Relaxed structures: R3c BiAlO3(11-20) on R-3c LaAlO3(10-14)

1 cell of BiAlO3(11-20) on 1 of LaAlO3(10-14), with [1-10-1] along [1-210]; the film is strained by −0.1% and −1.1% in the plane and +0.3% along its normal. The learned potential PET-MAD placed the film on the substrate, for up to three pairs of terminations. DFT then relaxed up to 6 Å on each side of the interface, with the rest of the substrate held and the rest of the film rigid, and the same atoms of each slab alone.

The interface (28 Al, 14 Bi, 14 La and 84 O atoms), relaxed in r2SCAN+rVV10:
140
Lattice="5.3496 0 0 0 7.5583 0 0 0 50.4" pbc="T T F"
O 4.331 3.742 6.678
O 4.316 7.544 6.722
O 2.484 1.871 7.586
O 2.603 5.635 7.645
La 5.268 5.641 7.643
La 5.292 1.87 7.679
Al 2.841 3.738 7.768
Al 2.821 7.549 7.79
O 1.307 3.794 8.944
O 1.249 7.492 8.867
O 3.935 3.668 9.194
O 3.873 0.053 9.261
O 0.126 1.863 10.403
La 2.646 1.879 10.429
Al 5.344 3.751 10.384
La 2.647 5.626 10.382
O 5.26 5.645 10.365
Al 0.007 7.535 10.383
O 1.434 7.44 11.625
O 4.011 3.67 11.739
O 1.331 3.849 11.728
O 4.123 0.06 11.846
La 0 1.868 13.059
O 2.524 1.868 13.059
Al 2.675 3.758 13.059
La 0 5.647 13.059
O 2.825 5.647 13.059
Al 2.675 7.537 13.059
O 4.087 3.655 14.319
O 1.262 7.434 14.319
O 3.937 0.089 14.469
O 1.413 3.868 14.469
O 0.15 1.875 15.729
La 2.675 1.875 15.729
Al 0 3.765 15.729
La 2.675 5.654 15.729
O 5.199 5.654 15.729
Al 0 7.544 15.729
O 3.937 3.662 16.989
O 1.413 7.441 16.989
O 4.087 0.096 17.139
O 1.262 3.875 17.139
La 0 1.882 18.398
O 2.524 1.882 18.398
Al 2.675 3.772 18.398
La 0 5.662 18.398
O 2.825 5.662 18.398
Al 2.675 7.551 18.398
O 4.088 3.7 19.658
O 1.264 7.44 19.661
O 3.935 0.072 19.813
O 1.414 3.885 19.812
O 0.124 1.887 21.009
Al 0.005 0.01 21.073
La 2.669 1.89 21.07
Al 0.003 3.767 21.071
La 2.671 5.674 21.068
O 5.238 5.667 21.123
O 3.941 3.642 22.325
O 1.42 7.548 22.336
O 4.099 0.129 22.489
O 1.26 3.791 22.501
O 2.785 5.667 23.605
La 5.346 1.907 23.73
La 5.333 5.669 23.733
O 2.596 1.887 23.847
Al 2.71 3.802 23.756
Al 2.699 7.555 23.752
O 4.183 3.807 24.972
O 1.296 7.352 25.008
O 1.488 3.899 25.194
O 3.981 7.474 25.177
O 0.211 1.884 26.222
Al 0.008 0.038 26.431
Bi 2.486 2.104 26.405
Al 0.005 3.802 26.427
Bi 2.497 5.904 26.404
O 0.127 5.671 26.603
O 1.609 0.092 27.596
O 4.05 3.539 27.724
O 1.378 3.571 27.821
O 4.278 0.106 27.945
O 2.871 5.665 28.867
Al 2.713 0.035 29.109
Bi 5.161 2.094 29.111
Al 2.711 3.818 29.105
Bi 5.152 5.864 29.114
O 2.86 1.882 29.345
O 4.263 3.88 30.302
O 1.367 7.328 30.379
O 4.041 7.32 30.523
O 1.592 3.872 30.605
O 0.177 1.882 31.571
Al 0.037 0.035 31.795
Bi 2.49 2.102 31.792
Al 0.036 3.814 31.795
Bi 2.49 5.88 31.802
O 0.179 5.662 32.019
O 1.585 0.087 32.984
O 4.037 3.555 33.068
O 1.364 3.554 33.207
O 4.259 0.085 33.29
O 2.852 5.662 34.256
Al 2.711 0.035 34.48
Bi 5.164 2.101 34.487
Al 2.712 3.814 34.48
Bi 5.165 5.881 34.476
O 2.854 1.882 34.703
O 4.26 3.866 35.668
O 1.362 7.334 35.753
O 4.038 7.333 35.892
O 1.584 3.864 35.975
O 0.177 1.882 36.941
Al 0.037 0.035 37.165
Bi 2.49 2.102 37.161
Al 0.036 3.814 37.165
Bi 2.49 5.88 37.172
O 0.179 5.662 37.388
O 1.585 0.087 38.353
O 4.063 3.548 38.468
O 1.385 3.553 38.553
O 4.263 0.133 38.664
O 2.902 5.664 39.526
Bi 5.093 2.02 39.786
Bi 5.142 5.787 39.807
Al 2.715 0.014 39.881
Al 2.698 3.811 39.873
O 2.835 1.883 40.132
O 4.202 3.906 41.112
O 1.388 7.207 41.087
O 1.552 4.101 41.244
O 4.02 7.324 41.298
O 0.179 1.889 42.252
Al 0.116 7.534 42.337
Al 0.148 3.868 42.356
O 0.082 5.686 42.794
Bi 2.267 5.738 42.789
Bi 2.285 1.976 42.868
O 1.416 0.148 43.661
O 1.304 3.635 43.776

The strained slab of R3c BiAlO3(11-20) alone (14 Al, 14 Bi and 42 O atoms), relaxed in r2SCAN+rVV10:
70
Lattice="5.3496 0 0 0 7.5583 0 0 0 32" pbc="T T F"
O 1.379 7.423 6.724
O 1.411 3.919 6.793
O 0.074 1.892 7.647
Bi 2.302 5.702 7.621
Bi 2.267 1.909 7.66
Al 0.148 0.074 8.104
Al 0.116 3.737 8.11
O 0.187 5.678 8.207
O 1.512 0.377 9.248
O 4.016 3.547 9.151
O 4.171 0.145 9.32
O 1.365 3.429 9.377
O 2.813 5.664 10.281
Al 2.684 0.038 10.583
Bi 5.131 1.991 10.626
Al 2.7 3.787 10.569
Bi 5.079 5.779 10.67
O 2.896 1.892 10.943
O 4.256 3.933 11.781
O 1.374 7.32 11.904
O 4.051 7.311 11.973
O 1.587 3.887 12.112
O 0.156 1.878 13.071
Al 0.015 0.031 13.295
Bi 2.469 2.098 13.291
Al 0.015 3.81 13.295
Bi 2.468 5.876 13.302
O 0.158 5.658 13.518
O 1.564 0.083 14.483
O 4.016 3.551 14.568
O 1.342 3.55 14.707
O 4.238 0.081 14.79
O 2.831 5.658 15.756
Al 2.69 0.031 15.98
Bi 5.143 2.097 15.986
Al 2.69 3.81 15.98
Bi 5.144 5.878 15.976
O 2.833 1.878 16.203
O 4.239 3.862 17.168
O 1.341 7.33 17.253
O 4.017 7.329 17.391
O 1.563 3.86 17.474
O 0.156 1.878 18.441
Al 0.015 0.031 18.664
Bi 2.469 2.098 18.661
Al 0.015 3.81 18.664
Bi 2.468 5.876 18.671
O 0.158 5.658 18.888
O 1.564 0.083 19.853
O 4.042 3.544 19.968
O 1.364 3.549 20.052
O 4.242 0.129 20.164
O 2.881 5.66 21.026
Bi 5.072 2.016 21.286
Bi 5.121 5.784 21.307
Al 2.694 0.01 21.381
Al 2.677 3.808 21.373
O 2.814 1.879 21.631
O 4.18 3.902 22.612
O 1.366 7.203 22.587
O 1.53 4.097 22.743
O 3.999 7.32 22.798
O 0.158 1.886 23.752
Al 0.095 7.53 23.836
Al 0.127 3.864 23.856
O 0.06 5.682 24.294
Bi 2.245 5.734 24.289
Bi 2.264 1.972 24.368
O 1.395 0.144 25.16
O 1.283 3.631 25.275

The interface (28 Al, 14 Bi, 14 La and 84 O atoms), relaxed in r2SCAN+rVV10:
140
Lattice="5.3496 0 0 0 7.5583 0 0 0 50.4" pbc="T T F"
O 1.676 3.75 6.689
O 3.669 7.53 6.691
La 2.666 1.843 7.639
La 2.683 5.625 7.639
O 0.037 1.844 7.663
O 5.315 5.625 7.661
Al 0.211 3.741 7.78
Al 5.137 7.52 7.781
O 3.907 3.704 8.79
O 1.441 7.483 8.795
O 4.159 0.001 9.291
O 1.188 3.781 9.289
La 0.007 1.851 10.394
O 2.598 1.855 10.367
Al 2.676 3.744 10.372
O 2.753 5.633 10.368
La 5.341 5.63 10.394
Al 2.672 7.523 10.373
O 4.128 3.674 11.586
O 1.222 7.453 11.587
O 3.88 0.045 11.854
O 1.469 3.824 11.854
O 0.15 1.861 13.048
La 2.675 1.861 13.048
Al 0 3.75 13.048
La 2.675 5.64 13.048
O 5.199 5.64 13.048
Al 0 7.53 13.048
O 3.937 3.647 14.308
O 1.413 7.427 14.308
O 4.087 0.081 14.458
O 1.262 3.861 14.458
La 0 1.868 15.718
O 2.524 1.868 15.718
Al 2.675 3.758 15.718
La 0 5.647 15.718
O 2.825 5.647 15.718
Al 2.675 7.537 15.718
O 4.087 3.655 16.978
O 1.262 7.434 16.978
O 3.937 0.089 17.128
O 1.413 3.868 17.128
O 0.15 1.875 18.388
La 2.675 1.875 18.388
Al 0 3.765 18.388
La 2.675 5.654 18.388
O 5.199 5.654 18.388
Al 0 7.544 18.388
O 3.938 3.655 19.649
O 1.415 7.471 19.645
O 4.091 0.098 19.803
O 1.26 3.844 19.803
O 2.798 5.659 21
O 2.564 1.88 21.111
La 5.346 1.888 21.058
Al 2.679 3.781 21.063
La 5.344 5.662 21.059
Al 2.677 7.539 21.06
O 4.096 3.762 22.324
O 1.264 7.417 22.313
O 3.933 0.005 22.492
O 1.425 3.898 22.48
O 0.108 1.882 23.596
Al 0.034 0.017 23.745
La 2.658 1.883 23.722
Al 0.024 3.769 23.742
La 2.671 5.68 23.719
O 5.272 5.66 23.834
O 1.508 0.021 24.96
O 3.969 3.568 24.997
O 4.163 0.11 25.185
O 1.304 3.688 25.167
O 2.883 5.657 26.212
Al 2.679 0.016 26.416
Bi 5.172 2.12 26.393
Al 2.682 3.812 26.42
Bi 5.159 5.878 26.395
O 2.801 1.885 26.591
O 4.282 3.863 27.586
O 1.373 7.312 27.713
O 4.051 7.343 27.811
O 1.601 3.877 27.935
O 0.195 1.88 28.858
Al 0.035 0.032 29.094
Bi 2.477 2.078 29.103
Al 0.036 3.808 29.099
Bi 2.485 5.866 29.1
O 0.184 5.655 29.335
O 1.587 0.094 30.291
O 4.04 3.542 30.369
O 1.365 3.533 30.512
O 4.266 0.086 30.594
O 2.851 5.654 31.561
Al 2.709 0.028 31.785
Bi 5.163 2.094 31.792
Al 2.71 3.807 31.785
Bi 5.163 5.874 31.781
O 2.852 1.875 32.008
O 4.258 3.859 32.973
O 1.361 7.327 33.058
O 4.037 7.326 33.196
O 1.583 3.857 33.279
O 0.176 1.875 34.246
Al 0.035 0.028 34.469
Bi 2.488 2.095 34.466
Al 0.035 3.807 34.469
Bi 2.488 5.873 34.476
O 0.177 5.654 34.693
O 1.583 0.08 35.658
O 4.035 3.548 35.742
O 1.362 3.547 35.881
O 4.257 0.078 35.964
O 2.851 5.654 36.93
Al 2.709 0.028 37.154
Bi 5.163 2.094 37.161
Al 2.71 3.807 37.154
Bi 5.163 5.874 37.15
O 2.852 1.875 37.377
O 4.258 3.859 38.343
O 1.387 7.319 38.457
O 4.058 7.325 38.542
O 1.586 3.905 38.653
O 0.226 1.877 39.516
Bi 2.466 2.001 39.797
Bi 2.417 5.791 39.776
Al 0.022 0.025 39.863
Al 0.039 3.785 39.871
O 0.159 5.655 40.121
O 1.525 0.12 41.102
O 4.061 3.421 41.077
O 4.225 0.314 41.233
O 1.344 3.538 41.287
O 2.852 5.661 42.241
Al 2.821 0.081 42.345
Al 2.789 3.748 42.326
O 2.755 1.9 42.783
Bi 4.94 1.952 42.778
Bi 4.958 5.748 42.858
O 4.09 3.92 43.65
O 3.977 7.407 43.765

The interface (28 Al, 14 Bi, 14 La and 84 O atoms), relaxed in r2SCAN+rVV10:
140
Lattice="5.3496 0 0 0 7.5583 0 0 0 50.4" pbc="T T F"
O 4.331 3.742 6.766
O 4.316 7.544 6.81
O 2.484 1.871 7.674
O 2.603 5.635 7.734
La 5.268 5.641 7.731
La 5.292 1.87 7.767
Al 2.841 3.738 7.857
Al 2.821 7.549 7.879
O 1.307 3.794 9.032
O 1.249 7.492 8.956
O 3.873 0.053 9.35
O 3.935 3.668 9.283
O 0.126 1.863 10.492
La 2.646 1.879 10.517
Al 5.344 3.751 10.473
La 2.647 5.626 10.47
O 5.26 5.645 10.453
Al 0.007 7.535 10.472
O 1.434 7.44 11.714
O 4.011 3.67 11.827
O 1.331 3.849 11.817
O 4.123 0.06 11.934
La 0 1.868 13.148
O 2.524 1.868 13.148
Al 2.675 3.758 13.148
La 0 5.647 13.148
O 2.825 5.647 13.148
Al 2.675 7.537 13.148
O 4.087 3.655 14.408
O 1.262 7.434 14.408
O 3.937 0.089 14.558
O 1.413 3.868 14.558
O 0.15 1.875 15.817
La 2.675 1.875 15.817
Al 0 3.765 15.817
La 2.675 5.654 15.817
O 5.199 5.654 15.817
Al 0 7.544 15.817
O 3.937 3.662 17.077
O 1.413 7.441 17.077
O 4.087 0.096 17.227
O 1.262 3.875 17.227
La 0 1.882 18.487
O 2.524 1.882 18.487
Al 2.675 3.772 18.487
La 0 5.662 18.487
O 2.825 5.662 18.487
Al 2.675 7.551 18.487
O 4.088 3.699 19.746
O 1.263 7.44 19.749
O 3.935 0.072 19.902
O 1.414 3.885 19.901
O 0.125 1.888 21.099
Al 0.005 0.01 21.162
La 2.669 1.89 21.158
Al 0.003 3.767 21.16
La 2.671 5.674 21.157
O 5.237 5.667 21.211
O 3.941 3.642 22.414
O 1.421 7.547 22.424
O 4.1 0.129 22.578
O 1.26 3.793 22.59
O 2.785 5.667 23.694
La 5.346 1.908 23.819
Al 2.71 3.802 23.844
La 5.333 5.669 23.821
Al 2.7 7.555 23.841
O 2.595 1.887 23.935
O 4.183 3.806 25.06
O 1.296 7.352 25.096
O 1.488 3.898 25.282
O 3.98 7.475 25.267
O 0.21 1.883 26.31
Al 0.009 0.039 26.52
Bi 2.486 2.106 26.494
Al 0.005 3.802 26.516
Bi 2.498 5.904 26.492
O 0.127 5.671 26.691
O 1.61 0.091 27.685
O 4.05 3.539 27.813
O 1.378 3.571 27.911
O 4.277 0.105 28.034
O 2.873 5.666 28.956
Al 2.714 0.035 29.198
Bi 5.161 2.092 29.199
Al 2.712 3.818 29.193
Bi 5.154 5.864 29.203
O 2.859 1.883 29.434
O 4.265 3.88 30.39
O 1.368 7.329 30.468
O 4.042 7.318 30.612
O 1.592 3.872 30.694
O 0.178 1.882 31.66
Al 0.037 0.035 31.884
Bi 2.491 2.102 31.88
Al 0.037 3.814 31.884
Bi 2.49 5.88 31.891
O 0.18 5.661 32.108
O 1.586 0.087 33.073
O 4.037 3.555 33.157
O 1.364 3.554 33.296
O 4.26 0.085 33.379
O 2.853 5.662 34.345
Al 2.712 0.035 34.569
Bi 5.165 2.101 34.576
Al 2.712 3.814 34.569
Bi 5.165 5.881 34.565
O 2.855 1.882 34.792
O 4.26 3.866 35.757
O 1.363 7.334 35.842
O 4.039 7.333 35.98
O 1.585 3.864 36.064
O 0.178 1.882 37.03
Bi 2.491 2.102 37.25
Al 0.037 0.035 37.254
Al 0.037 3.814 37.254
Bi 2.49 5.88 37.26
O 0.18 5.661 37.477
O 1.586 0.087 38.442
O 4.009 3.516 38.488
O 1.344 3.543 38.702
O 4.259 0.099 38.779
O 2.805 5.654 39.696
Bi 5.162 2.084 39.907
Bi 5.173 5.88 39.924
Al 2.698 0.018 39.958
Al 2.68 3.814 39.976
O 2.888 1.876 40.241
O 4.257 3.91 40.993
O 1.282 7.371 41.07
O 3.991 7.254 41.472
O 1.551 3.779 41.602
Al 0.215 0.045 42.502
O 5.146 1.866 42.499
Al 5.199 3.897 42.524
Bi 2.825 2.107 42.709
O 0.24 5.661 42.845
Bi 2.476 5.876 42.84
O 3.777 3.804 43.647
O 1.606 0.136 43.689

The strained slab of R3c BiAlO3(11-20) alone (14 Al, 14 Bi and 42 O atoms), relaxed in r2SCAN+rVV10:
70
Lattice="5.3496 0 0 0 7.5583 0 0 0 32" pbc="T T F"
O 1.378 7.423 6.814
O 1.411 3.918 6.885
O 0.074 1.892 7.738
Bi 2.301 5.704 7.712
Bi 2.267 1.91 7.752
Al 0.148 0.074 8.195
Al 0.116 3.737 8.202
O 0.186 5.677 8.299
O 4.016 3.544 9.243
O 1.513 0.374 9.337
O 4.172 0.143 9.411
O 1.368 3.428 9.467
O 2.814 5.663 10.374
Al 2.685 0.037 10.673
Bi 5.132 1.989 10.717
Al 2.702 3.786 10.66
Bi 5.079 5.778 10.761
O 2.897 1.89 11.034
O 4.258 3.932 11.872
O 1.375 7.319 11.994
O 4.052 7.311 12.064
O 1.588 3.885 12.202
O 0.158 1.877 13.162
Al 0.017 0.03 13.386
Bi 2.471 2.097 13.382
Al 0.017 3.809 13.386
Bi 2.47 5.875 13.392
O 0.16 5.657 13.609
O 1.566 0.082 14.574
O 4.018 3.55 14.658
O 1.344 3.549 14.797
O 4.24 0.08 14.88
O 2.833 5.657 15.846
Al 2.692 0.03 16.07
Bi 5.145 2.096 16.077
Al 2.692 3.809 16.07
Bi 5.146 5.877 16.067
O 2.835 1.877 16.294
O 4.24 3.861 17.259
O 1.343 7.329 17.343
O 4.019 7.328 17.482
O 1.565 3.859 17.565
O 0.158 1.877 18.531
Al 0.017 0.03 18.755
Bi 2.471 2.097 18.751
Al 0.017 3.809 18.755
Bi 2.47 5.875 18.762
O 0.16 5.657 18.978
O 1.566 0.082 19.943
O 3.989 3.511 19.989
O 1.324 3.538 20.203
O 4.239 0.094 20.28
O 2.785 5.649 21.197
Bi 5.142 2.079 21.409
Bi 5.153 5.875 21.426
Al 2.678 0.014 21.46
Al 2.66 3.809 21.478
O 2.868 1.871 21.743
O 4.237 3.905 22.494
O 1.262 7.366 22.571
O 3.971 7.249 22.973
O 1.531 3.774 23.104
Al 0.195 0.04 24.004
O 5.127 1.861 24
Al 5.179 3.892 24.026
Bi 2.805 2.102 24.211
O 0.22 5.656 24.346
Bi 2.456 5.872 24.341
O 3.757 3.799 25.149
O 1.586 0.131 25.19
